Relaxed structures from a DFT study of self-trapped holes (a peroxide at charge +2) in amorphous In-Zn oxide (In:Zn = 1:1)

They can include metastable forms and reference structures, such as a clean host or a free molecule. Learned potentials proposed many of the starting structures, and made any amorphous part.

A periodic cell (In36O90Zn36, charge +2), relaxed in r2SCAN:
162
Lattice="12.7836 0 0 0 12.7836 0 0 0 12.7836" pbc="T T T"
O 8.079 5.166 0.264
O 5.312 7.044 0.256
In 10.264 5.552 0.36
Zn 8.638 0.881 0.534
Zn 1.23 1.973 0.541
In 4.255 12.334 0.46
O 10.685 1.026 0.582
Zn 5.678 2.512 0.609
In 7.538 7.251 0.566
O 9.641 7.655 0.592
Zn 5.367 9.234 0.629
Zn 1.484 10.353 0.743
O 3.198 1.745 0.762
O 12.068 6.376 0.934
O 2.401 6.565 1.003
O 10.692 10.414 1.17
Zn 10.892 2.839 1.256
In 11.566 8.404 1.299
O 0.019 3.37 1.401
In 8.562 10.454 1.419
O 7.468 2.277 1.613
In 0.91 5.256 1.577
O 7.059 9.06 1.622
In 11.829 12.332 1.577
O 5.312 4.185 1.721
O 2.773 11.433 1.755
O 4.156 8.702 2.031
O 8.451 12.481 2.033
O 0.666 0.817 2.078
O 3.645 1.615 2.184
In 7.622 4.339 2.211
O 9.97 4.298 2.166
O 0.618 9.261 2.154
O 5.486 11.858 2.23
Zn 4.993 6.765 2.307
O 6.966 6.516 2.637
In 2.288 7.93 2.737
In 6.532 0.743 2.882
O 2.004 3.949 3.056
In 2.335 0.219 3.19
In 4.29 10.444 3.215
In 4.012 3.492 3.308
O 0.8 6.522 3.373
In 0.31 2.538 3.471
O 11.502 11.699 3.538
Zn 7.057 8.341 3.599
O 11.128 8.367 3.608
O 3.662 6.375 3.676
Zn 12.345 9.953 3.735
O 8.576 10.126 3.707
O 11.066 1.923 3.784
In 9.434 12.113 3.834
O 5.48 2.236 4.057
O 8.139 4.022 4.198
In 10.221 3.816 4.29
O 2.794 9.19 4.43
O 3.522 11.936 4.512
In 11.886 6.677 4.566
O 5.614 9.419 4.592
O 7.417 12.678 4.587
O 1.408 1.301 4.776
O 12.49 4.279 4.78
In 1.674 5.241 4.801
Zn 9.666 8.882 4.796
Zn 6.948 10.785 4.887
O 10.117 5.842 5.139
Zn 7.982 5.856 5.093
Zn 6.66 3.211 5.214
Zn 4.46 5.947 5.342
O 8.019 7.838 5.349
Zn 1.98 10.687 5.337
O 3.327 4.276 5.532
O 6.143 5.129 5.498
Zn 11.059 1.147 5.613
O 0.118 10.066 5.633
Zn 4.139 8.634 5.778
O 9.841 12.41 5.817
O 0.525 6.682 6.189
Zn 4.111 12.68 6.212
O 10.411 2.894 6.313
Zn 11.323 11.133 6.355
In 7.909 0.112 6.71
O 10.238 9.484 6.68
O 7.259 2.216 6.759
Zn 12.118 3.74 6.752
Zn 0.702 8.584 6.778
O 7.454 10.777 6.767
O 2.313 11.85 6.8
In 1.301 0.902 6.902
O 12.096 0.14 7.003
O 4.766 7.129 6.96
O 8.268 4.984 7.112
Zn 9.917 6.025 7.1
O 5.767 12.735 7.16
O 3.506 1.5 7.342
O 2.611 8.907 7.341
In 8.097 8.895 7.27
O 0.921 2.948 7.447
In 2.981 3.585 7.529
In 6.269 5.504 7.566
Zn 5.598 1.849 7.758
In 8.894 3.043 7.78
O 11.364 5.107 8.011
O 5.074 3.868 8.119
O 2.419 5.544 8.21
O 9.19 0.949 8.289
O 9.225 7.405 8.288
Zn 2.397 10.661 8.25
In 0.381 6.107 8.439
Zn 6.03 11.16 8.367
Zn 10.709 8.748 8.508
Zn 11.187 0.715 8.604
In 3.366 7.383 8.591
O 12.573 8.175 8.609
O 6.779 9.297 8.926
O 1.378 0.626 9.131
O 4.135 11.331 9.052
In 3.474 0.656 9.469
O 6.586 6.038 9.526
O 11.493 2.34 9.62
Zn 0.756 2.541 9.689
O 2.82 3.039 9.737
O 8.88 4.02 9.654
Zn 8.527 6.094 9.661
O 5.339 1.578 9.755
O 7.279 11.977 9.827
O 1.389 10.546 9.901
Zn 8.995 0.188 10.09
In 11.02 4.348 10.111
O 0.315 4.645 10.084
Zn 6.163 7.809 10.125
O 9.901 9.598 10.107
In 4.825 3.636 10.19
O 1.83 7.073 10.261
O 4.28 8.261 10.29
Zn 2.155 4.907 10.405
O 10.958 12.527 10.47
In 0.645 8.738 10.626
In 7.827 10.116 10.64
In 3.606 10.337 10.841
O 10.093 6.13 10.921
In 0.921 12.424 10.949
Zn 6.474 0.546 10.991
O 3.805 5.237 11.328
Zn 9.964 8.005 11.342
O 7.643 8.14 11.413
O 3.029 12.409 11.413
O 8.315 1.424 11.479
Zn 11.288 1.558 11.501
O 0.498 1.616 11.616
In 8.246 3.517 11.596
In 10.843 10.793 11.738
O 6.135 3.671 11.783
O 11.814 8.83 11.891
In 3.257 7.265 12.011
O 10.39 3.594 12.12
O 2.284 9.199 12.146
O 5.171 10.602 12.175
O 8.75 11.136 12.209
O 0.05 11.479 12.622
O 5.795 0.765 12.732
Zn 5.178 5.12 12.756

A periodic cell (In36O90Zn36, charge +2), relaxed in HSE06:
162
Lattice="12.7836 0 0 0 12.7836 0 0 0 12.7836" pbc="T T T"
O 8.072 5.163 0.26
O 5.309 7.052 0.257
In 10.258 5.547 0.357
In 4.243 12.33 0.471
Zn 8.646 0.898 0.553
O 10.688 1.032 0.592
Zn 1.216 1.964 0.552
Zn 5.723 2.52 0.59
In 7.547 7.255 0.559
O 9.65 7.637 0.583
Zn 5.379 9.229 0.641
Zn 1.485 10.34 0.746
O 3.179 1.722 0.785
O 12.055 6.364 0.953
O 2.391 6.573 1.001
O 10.702 10.393 1.162
Zn 10.916 2.853 1.254
In 11.575 8.391 1.291
O 0.041 3.384 1.417
In 8.584 10.45 1.399
O 7.471 2.27 1.637
In 0.912 5.27 1.584
O 7.087 9.066 1.604
In 11.822 12.331 1.57
O 5.323 4.183 1.701
O 2.758 11.441 1.761
O 4.152 8.717 2.044
O 8.45 12.459 2.029
O 0.646 0.812 2.092
O 3.592 1.615 2.182
In 7.633 4.343 2.203
O 9.961 4.301 2.158
O 0.62 9.239 2.151
Zn 5 6.775 2.308
O 5.448 11.886 2.257
O 6.974 6.527 2.62
In 2.301 7.923 2.746
In 6.525 0.742 2.886
O 2.021 3.953 3.063
In 2.318 0.216 3.191
In 4.274 10.451 3.223
In 4.016 3.48 3.254
O 0.814 6.515 3.378
In 0.321 2.543 3.479
O 11.473 11.689 3.512
Zn 7.075 8.359 3.589
O 11.136 8.35 3.612
O 3.676 6.384 3.684
Zn 12.337 9.946 3.723
O 8.575 10.115 3.706
O 11.081 1.962 3.781
In 9.415 12.088 3.83
O 5.479 2.257 4.029
O 8.139 4.038 4.184
In 10.216 3.825 4.28
O 2.795 9.188 4.434
O 3.491 11.932 4.516
In 11.897 6.667 4.557
O 5.614 9.43 4.578
O 7.412 12.681 4.579
O 1.392 1.288 4.777
O 12.504 4.28 4.777
In 1.672 5.232 4.798
Zn 9.675 8.875 4.796
Zn 6.95 10.783 4.898
O 10.134 5.836 5.125
Zn 7.977 5.857 5.106
Zn 6.661 3.215 5.202
Zn 4.45 5.912 5.356
O 8.026 7.843 5.355
Zn 1.981 10.689 5.351
O 6.145 5.125 5.522
Zn 11.046 1.162 5.6
O 3.294 4.288 5.57
O 0.12 10.071 5.622
Zn 4.148 8.619 5.764
O 9.832 12.43 5.793
O 0.509 6.68 6.179
Zn 4.095 12.687 6.219
O 10.4 2.907 6.306
Zn 11.325 11.153 6.344
In 7.903 0.122 6.695
Zn 12.118 3.741 6.745
O 10.243 9.504 6.68
O 7.246 2.219 6.76
Zn 0.703 8.576 6.766
O 7.475 10.789 6.768
O 2.305 11.86 6.819
In 1.292 0.902 6.908
O 12.086 0.158 7.002
O 4.744 7.121 6.962
O 8.263 4.987 7.123
Zn 9.923 6.011 7.087
O 5.767 12.73 7.158
O 2.599 8.907 7.35
In 8.12 8.907 7.261
O 3.503 1.507 7.356
O 0.919 2.935 7.444
In 2.963 3.59 7.55
In 6.256 5.49 7.577
Zn 5.586 1.847 7.768
In 8.884 3.044 7.764
O 11.369 5.103 8.009
O 5.058 3.874 8.151
O 2.397 5.56 8.222
O 9.172 0.956 8.28
O 9.247 7.415 8.259
Zn 2.397 10.655 8.261
In 0.367 6.107 8.436
Zn 6.05 11.168 8.382
Zn 10.727 8.746 8.496
Zn 11.17 0.721 8.609
In 3.355 7.39 8.588
O 12.588 8.163 8.617
O 6.822 9.307 8.917
O 1.39 0.616 9.143
O 4.138 11.313 9.065
In 3.473 0.616 9.452
O 6.613 6.072 9.495
O 11.501 2.34 9.634
O 8.897 4.007 9.64
Zn 8.547 6.092 9.621
Zn 0.759 2.534 9.703
O 2.795 3.064 9.738
O 5.305 1.562 9.766
O 1.386 10.543 9.915
O 7.278 11.965 9.858
Zn 8.977 0.203 10.092
In 11.024 4.342 10.112
O 0.299 4.672 10.087
Zn 6.173 7.828 10.114
O 9.931 9.582 10.113
In 4.788 3.606 10.208
O 1.846 7.082 10.283
O 4.28 8.259 10.277
Zn 2.15 4.935 10.387
O 10.929 12.52 10.469
In 0.661 8.734 10.63
In 7.876 10.104 10.621
O 10.089 6.117 10.914
In 3.61 10.329 10.853
Zn 6.462 0.545 11.007
In 0.949 12.417 10.962
O 3.805 5.231 11.334
Zn 9.992 7.99 11.346
O 7.629 8.163 11.426
O 3.036 12.4 11.409
O 8.301 1.44 11.492
Zn 11.294 1.529 11.5
O 0.498 1.591 11.624
In 8.256 3.528 11.574
In 10.859 10.785 11.733
O 6.146 3.671 11.753
O 11.837 8.829 11.891
In 3.26 7.26 12.011
O 10.383 3.607 12.121
O 2.293 9.193 12.142
O 5.127 10.608 12.212
O 8.78 11.11 12.198
O 0.043 11.484 12.619
O 5.773 0.763 12.745
Zn 5.203 5.129 12.735

A periodic cell (In36O90Zn36), relaxed in r2SCAN:
162
Lattice="12.7836 0 0 0 12.7836 0 0 0 12.7836" pbc="T T T"
O 2.1 3.795 0.209
O 8.1 5.14 0.278
O 5.33 7.02 0.267
In 10.294 5.503 0.413
Zn 8.601 0.787 0.495
Zn 1.048 2.235 0.541
O 10.648 0.966 0.596
Zn 5.727 2.482 0.582
In 7.534 7.202 0.583
O 9.654 7.607 0.608
In 4.313 12.316 0.578
Zn 5.381 9.183 0.672
Zn 1.509 10.31 0.761
O 12.123 6.329 0.876
O 2.447 6.662 1.003
O 10.71 10.38 1.169
Zn 10.739 2.764 1.335
In 11.599 8.349 1.279
In 1.026 5.132 1.44
In 8.586 10.427 1.493
In 11.9 12.325 1.55
O 7.464 2.25 1.612
O 12.524 3.393 1.677
O 5.309 4.158 1.675
O 7.099 9.005 1.676
O 2.794 11.358 1.781
O 3.772 1.367 1.915
O 0.726 0.861 1.978
O 8.447 12.475 2.046
O 4.189 8.682 2.086
In 7.601 4.318 2.242
O 9.868 4.29 2.215
O 0.615 9.236 2.163
Zn 4.928 6.707 2.297
O 5.591 11.744 2.269
O 6.925 6.455 2.652
In 2.277 7.902 2.755
In 6.513 0.716 2.899
In 3.95 3.185 3.008
In 2.417 0.274 3.101
O 2.011 3.811 3.122
O 0.808 6.408 3.273
In 4.294 10.414 3.264
In 0.25 2.472 3.525
O 11.557 11.705 3.505
Zn 6.982 8.246 3.625
O 11.129 8.34 3.583
O 3.636 6.422 3.741
Zn 12.337 9.936 3.736
O 8.673 10.204 3.736
In 9.514 12.233 3.824
O 10.958 1.818 3.87
O 5.48 2.224 4.033
O 8.137 3.988 4.24
In 10.221 3.784 4.329
In 11.914 6.629 4.492
O 2.786 9.194 4.45
O 3.518 11.953 4.502
O 5.643 9.401 4.624
O 7.455 12.692 4.592
O 1.364 1.192 4.761
O 12.473 4.213 4.823
In 1.702 5.206 4.766
Zn 9.682 8.88 4.785
Zn 7.029 10.758 4.844
Zn 8.036 5.832 5.13
Zn 6.604 3.223 5.208
O 10.147 5.824 5.168
O 8.039 7.833 5.335
Zn 1.962 10.706 5.332
Zn 4.438 5.832 5.36
O 6.179 5.148 5.508
O 3.288 4.257 5.621
O 0.115 10.046 5.638
Zn 11.037 1.157 5.747
Zn 4.124 8.576 5.775
O 9.855 12.381 5.845
O 0.523 6.692 6.064
Zn 4.103 12.686 6.205
O 10.437 2.926 6.391
Zn 11.333 11.103 6.363
In 7.895 0.102 6.7
O 7.252 2.224 6.747
O 10.229 9.468 6.697
Zn 12.159 3.82 6.793
Zn 0.72 8.5 6.764
O 7.437 10.763 6.764
O 2.33 11.839 6.813
In 1.317 0.886 6.911
O 4.795 7.123 6.972
O 12.11 0.106 7.058
Zn 10.007 6.007 7.14
O 8.31 5.006 7.152
O 5.761 12.733 7.153
In 8.109 8.889 7.274
O 3.498 1.517 7.355
O 2.619 8.9 7.359
O 0.898 2.906 7.513
In 2.94 3.626 7.597
In 6.288 5.543 7.559
Zn 5.573 1.866 7.718
In 8.875 3.035 7.802
O 2.388 5.621 8.032
O 5.078 3.901 8.075
O 11.469 5.157 8.113
O 9.166 0.929 8.28
O 9.234 7.39 8.293
Zn 2.449 10.649 8.262
Zn 6.03 11.145 8.359
Zn 10.718 8.723 8.527
Zn 11.17 0.664 8.64
In 3.375 7.352 8.602
O 12.572 8.172 8.618
In 0.499 6.083 8.746
O 6.787 9.275 8.94
O 4.157 11.367 9.096
O 1.396 0.619 9.16
In 3.49 0.725 9.515
O 6.601 6.011 9.54
O 11.434 2.312 9.621
Zn 0.697 2.494 9.643
O 5.387 1.627 9.711
O 8.892 3.999 9.676
Zn 8.55 6.063 9.654
O 2.879 2.974 9.797
O 7.268 11.944 9.83
O 1.422 10.604 9.908
Zn 8.966 0.161 10.077
In 4.88 3.724 10.136
Zn 6.159 7.78 10.148
O 9.877 9.575 10.132
In 11.046 4.319 10.162
O 0.383 4.527 10.231
O 1.788 7.141 10.228
O 4.284 8.273 10.289
O 10.889 12.497 10.482
In 0.644 8.817 10.606
In 7.801 10.094 10.683
Zn 6.459 0.553 10.935
O 10.107 6.098 10.933
In 3.646 10.369 10.883
In 0.984 12.44 11.011
Zn 2.092 4.291 11.175
O 3.846 5.305 11.2
Zn 9.961 7.97 11.362
O 7.644 8.112 11.433
O 8.306 1.41 11.47
Zn 11.232 1.524 11.516
O 3.079 12.455 11.494
O 0.419 1.577 11.626
In 8.239 3.51 11.617
O 6.133 3.671 11.775
In 10.817 10.77 11.762
O 11.813 8.816 11.879
In 3.212 7.247 11.953
O 2.295 9.222 12.123
O 10.375 3.548 12.153
O 5.213 10.57 12.223
O 8.72 11.115 12.259
O 0.065 11.431 12.613
O 5.765 0.755 12.66
Zn 5.048 5.091 12.745

A periodic cell (In36O90Zn36, charge +1, net moment 1 μB), relaxed in r2SCAN:
162
Lattice="12.7836 0 0 0 12.7836 0 0 0 12.7836" pbc="T T T"
O 1.951 3.765 0.19
O 8.183 5.275 0.218
O 5.342 6.94 0.216
In 10.333 5.596 0.342
Zn 8.652 0.734 0.441
Zn 0.892 2.241 0.535
In 7.52 7.276 0.478
O 10.726 1.01 0.572
Zn 5.991 2.458 0.595
O 9.681 7.705 0.56
In 4.124 12.555 0.577
Zn 1.531 10.309 0.727
Zn 5.559 9.739 0.803
O 12.155 6.37 0.93
O 7.93 2.604 1.046
O 2.496 6.641 1.009
O 10.795 10.421 1.141
In 11.623 8.399 1.233
Zn 10.644 2.808 1.311
In 1.031 5.191 1.497
In 8.71 10.445 1.49
In 11.914 12.335 1.538
O 12.518 3.404 1.639
O 7.189 9.056 1.617
O 5.415 4.035 1.683
O 2.707 11.438 1.845
O 4.173 8.831 1.867
O 0.745 0.917 1.989
O 5.511 11.588 1.974
O 8.509 12.477 1.992
O 3.856 1.306 2.118
In 7.714 4.435 2.158
O 10.023 4.398 2.235
Zn 5.024 6.96 2.193
O 0.648 9.245 2.155
O 6.994 6.515 2.579
In 2.309 7.931 2.694
In 3.956 3.262 3.013
O 2.006 3.871 3.108
In 2.361 0.237 3.229
In 4.224 10.43 3.238
In 5.778 0.449 3.32
O 0.886 6.435 3.349
In 0.233 2.47 3.529
Zn 7.162 8.264 3.54
O 11.101 8.389 3.536
O 11.563 11.755 3.503
Zn 12.317 9.983 3.706
O 8.728 10.221 3.729
O 3.908 6.767 3.807
In 9.471 12.333 3.773
O 10.948 1.83 3.858
O 5.451 2.337 4.106
O 8.169 4.017 4.15
In 10.237 3.798 4.353
In 11.872 6.697 4.421
O 2.856 9.247 4.389
O 5.725 9.391 4.404
O 4.077 12.274 4.357
O 7.34 12.649 4.558
O 1.363 1.196 4.775
O 12.466 4.139 4.832
Zn 9.713 8.928 4.833
Zn 7.097 10.69 4.84
In 1.568 5.184 4.912
Zn 8.073 5.857 5.117
Zn 6.724 3.237 5.198
O 10.165 5.829 5.181
Zn 4.444 5.647 5.269
O 8.062 7.852 5.332
Zn 4.384 8.251 5.297
O 6.223 5.145 5.469
O 3.225 4.209 5.565
Zn 11.026 1.157 5.743
O 12.762 9.932 5.654
Zn 1.896 10.243 5.657
O 9.814 12.403 5.791
O 0.379 6.648 6.073
Zn 4.144 12.658 6.262
O 10.418 2.911 6.399
Zn 11.269 11.101 6.359
O 2.385 11.789 6.638
In 7.887 0.084 6.694
O 7.284 2.209 6.734
O 10.198 9.466 6.747
O 7.432 10.747 6.744
Zn 12.13 3.777 6.84
In 1.337 0.838 6.908
O 4.739 7.103 6.867
Zn 0.423 8.411 6.9
O 12.114 0.077 7.024
O 8.307 4.967 7.129
Zn 9.996 5.989 7.174
O 5.792 12.749 7.21
In 8.089 8.88 7.31
O 3.486 1.495 7.351
O 2.297 8.965 7.403
O 0.905 2.871 7.494
In 6.287 5.559 7.516
In 2.938 3.615 7.602
Zn 5.597 1.889 7.713
In 8.875 3.018 7.855
O 2.327 5.627 7.941
O 5.062 3.905 8.02
O 11.458 5.116 8.134
O 9.199 0.898 8.254
O 9.172 7.348 8.315
Zn 2.387 10.745 8.279
In 3.296 7.42 8.443
Zn 6.036 11.135 8.361
Zn 11.186 0.647 8.618
Zn 10.628 8.709 8.609
O 12.452 8.078 8.718
In 0.483 6.041 8.816
O 6.734 9.282 8.915
O 1.438 0.583 9.138
O 4.116 11.398 9.064
In 3.525 0.76 9.52
O 6.533 5.953 9.517
O 11.46 2.289 9.613
Zn 0.715 2.481 9.617
O 5.407 1.663 9.702
O 8.879 3.982 9.736
Zn 8.501 6.044 9.74
O 2.902 2.983 9.785
O 7.27 11.945 9.792
O 1.34 10.607 9.886
Zn 9.004 0.062 10.03
In 4.945 3.784 10.107
Zn 6.134 7.762 10.069
O 9.809 9.617 10.134
In 11.026 4.302 10.164
O 0.386 4.473 10.248
O 1.807 7.1 10.229
O 4.252 8.233 10.168
O 10.977 12.479 10.456
In 0.687 8.788 10.602
In 7.606 10.114 10.796
In 3.773 10.329 10.845
Zn 6.503 0.577 10.912
O 10.167 6.13 10.909
In 0.967 12.397 10.974
Zn 2.107 4.298 11.15
O 3.827 5.231 11.291
O 7.69 8.022 11.297
Zn 9.92 8.01 11.313
O 8.37 1.32 11.392
Zn 11.247 1.508 11.484
O 3.094 12.386 11.507
O 0.473 1.564 11.602
In 8.296 3.429 11.75
O 6.183 3.684 11.738
In 10.824 10.756 11.713
O 5.6 10.391 11.833
In 3.324 7.251 11.949
O 11.847 8.838 11.851
O 2.396 9.248 12.097
O 10.459 3.584 12.16
O 8.752 11.112 12.25
O 5.694 0.799 12.613
O 0.115 11.452 12.63
Zn 5.16 5.037 12.771

A periodic cell (In36O90Zn36, charge +1, net moment 1 μB), relaxed in HSE06:
162
Lattice="12.7836 0 0 0 12.7836 0 0 0 12.7836" pbc="T T T"
O 1.94 3.758 0.192
O 8.173 5.286 0.206
O 5.335 6.952 0.21
In 10.325 5.609 0.327
Zn 8.695 0.794 0.486
Zn 0.89 2.152 0.529
In 7.52 7.283 0.468
O 10.76 1.038 0.576
Zn 6.016 2.478 0.585
O 9.685 7.703 0.553
In 4.093 12.569 0.598
Zn 1.522 10.316 0.722
Zn 5.561 9.744 0.809
O 12.145 6.378 0.921
O 7.932 2.631 1.046
O 2.477 6.645 1.004
O 10.802 10.407 1.136
In 11.627 8.398 1.219
Zn 10.707 2.855 1.297
In 8.727 10.427 1.45
In 1.016 5.233 1.525
O 12.61 3.435 1.594
O 7.202 9.064 1.59
In 11.883 12.337 1.553
O 5.408 4.044 1.667
O 4.168 8.835 1.872
O 2.697 11.441 1.859
O 0.728 0.894 2.027
O 5.481 11.608 1.983
O 8.569 12.44 1.976
O 3.804 1.303 2.13
O 0.651 9.23 2.145
O 10.026 4.435 2.221
In 7.764 4.459 2.152
Zn 5.039 6.967 2.198
O 7.006 6.531 2.563
In 2.319 7.935 2.691
In 3.971 3.253 2.971
O 2.048 3.899 3.11
In 2.341 0.227 3.248
In 4.212 10.427 3.234
O 0.893 6.448 3.349
In 5.735 0.431 3.354
In 0.277 2.505 3.517
Zn 7.2 8.288 3.529
O 11.107 8.376 3.547
O 11.521 11.732 3.499
Zn 12.319 9.97 3.7
O 8.69 10.162 3.723
O 11.016 1.91 3.826
O 3.909 6.764 3.809
In 9.422 12.228 3.784
O 5.451 2.334 4.074
O 8.18 4.031 4.144
In 10.249 3.824 4.331
In 11.885 6.7 4.427
O 2.855 9.252 4.384
O 5.715 9.384 4.384
O 4.053 12.261 4.368
O 7.312 12.619 4.549
O 1.367 1.21 4.779
O 12.496 4.163 4.824
Zn 9.716 8.904 4.846
In 1.576 5.202 4.906
Zn 7.069 10.668 4.873
Zn 8.071 5.849 5.147
Zn 6.733 3.228 5.175
O 10.185 5.83 5.178
Zn 4.445 5.645 5.282
Zn 4.387 8.242 5.281
O 8.061 7.847 5.353
O 6.217 5.126 5.496
O 3.197 4.247 5.616
O 12.772 9.936 5.649
Zn 11.026 1.171 5.677
Zn 1.906 10.234 5.676
O 9.798 12.434 5.766
O 0.4 6.663 6.051
Zn 11.28 11.122 6.349
Zn 4.123 12.654 6.282
O 10.417 2.919 6.38
In 7.876 0.09 6.682
O 7.269 2.208 6.733
O 10.207 9.489 6.746
O 2.367 11.792 6.656
Zn 12.133 3.777 6.831
O 7.459 10.754 6.755
In 1.326 0.841 6.906
O 4.721 7.093 6.866
Zn 0.429 8.409 6.904
O 12.1 0.104 7.002
O 8.306 4.968 7.141
Zn 10.009 5.979 7.171
O 5.788 12.739 7.206
In 8.109 8.889 7.319
O 3.478 1.5 7.362
O 2.296 8.966 7.423
O 0.904 2.861 7.503
In 6.272 5.529 7.529
In 2.921 3.618 7.621
Zn 5.587 1.88 7.729
In 8.874 3.015 7.829
O 2.314 5.625 8.01
O 5.04 3.902 8.068
O 11.474 5.114 8.137
O 9.173 0.902 8.246
O 9.197 7.36 8.293
Zn 2.358 10.748 8.305
In 3.291 7.417 8.438
Zn 6.045 11.146 8.38
Zn 11.157 0.654 8.601
Zn 10.648 8.715 8.6
O 12.468 8.064 8.724
In 0.471 6.045 8.852
O 6.757 9.293 8.912
O 1.444 0.555 9.135
O 4.096 11.381 9.083
In 3.508 0.732 9.508
O 6.562 5.992 9.485
O 11.454 2.288 9.61
Zn 0.701 2.458 9.614
O 5.369 1.632 9.716
O 8.887 3.961 9.717
Zn 8.517 6.034 9.699
O 2.875 2.971 9.795
O 7.257 11.945 9.822
O 1.266 10.605 9.881
Zn 8.981 0.084 10.038
In 4.898 3.726 10.136
Zn 6.14 7.778 10.058
O 9.828 9.606 10.13
In 11.012 4.289 10.158
O 4.242 8.214 10.16
O 0.356 4.477 10.264
O 1.793 7.091 10.276
O 10.947 12.473 10.447
In 0.693 8.783 10.613
In 7.62 10.112 10.79
Zn 6.487 0.573 10.948
O 10.165 6.124 10.896
In 3.801 10.316 10.86
In 0.981 12.379 10.982
Zn 2.078 4.329 11.107
O 3.81 5.197 11.327
O 7.687 8.04 11.306
Zn 9.909 8.005 11.309
O 8.348 1.327 11.417
Zn 11.262 1.475 11.468
O 3.09 12.356 11.524
O 0.491 1.542 11.579
In 8.305 3.435 11.739
O 6.197 3.69 11.707
In 10.833 10.751 11.697
O 5.614 10.369 11.829
In 3.32 7.244 11.949
O 11.86 8.85 11.853
O 2.411 9.257 12.086
O 10.447 3.609 12.155
O 8.778 11.079 12.23
O 5.629 0.83 12.621
O 0.103 11.474 12.643
Zn 5.212 5.054 12.752
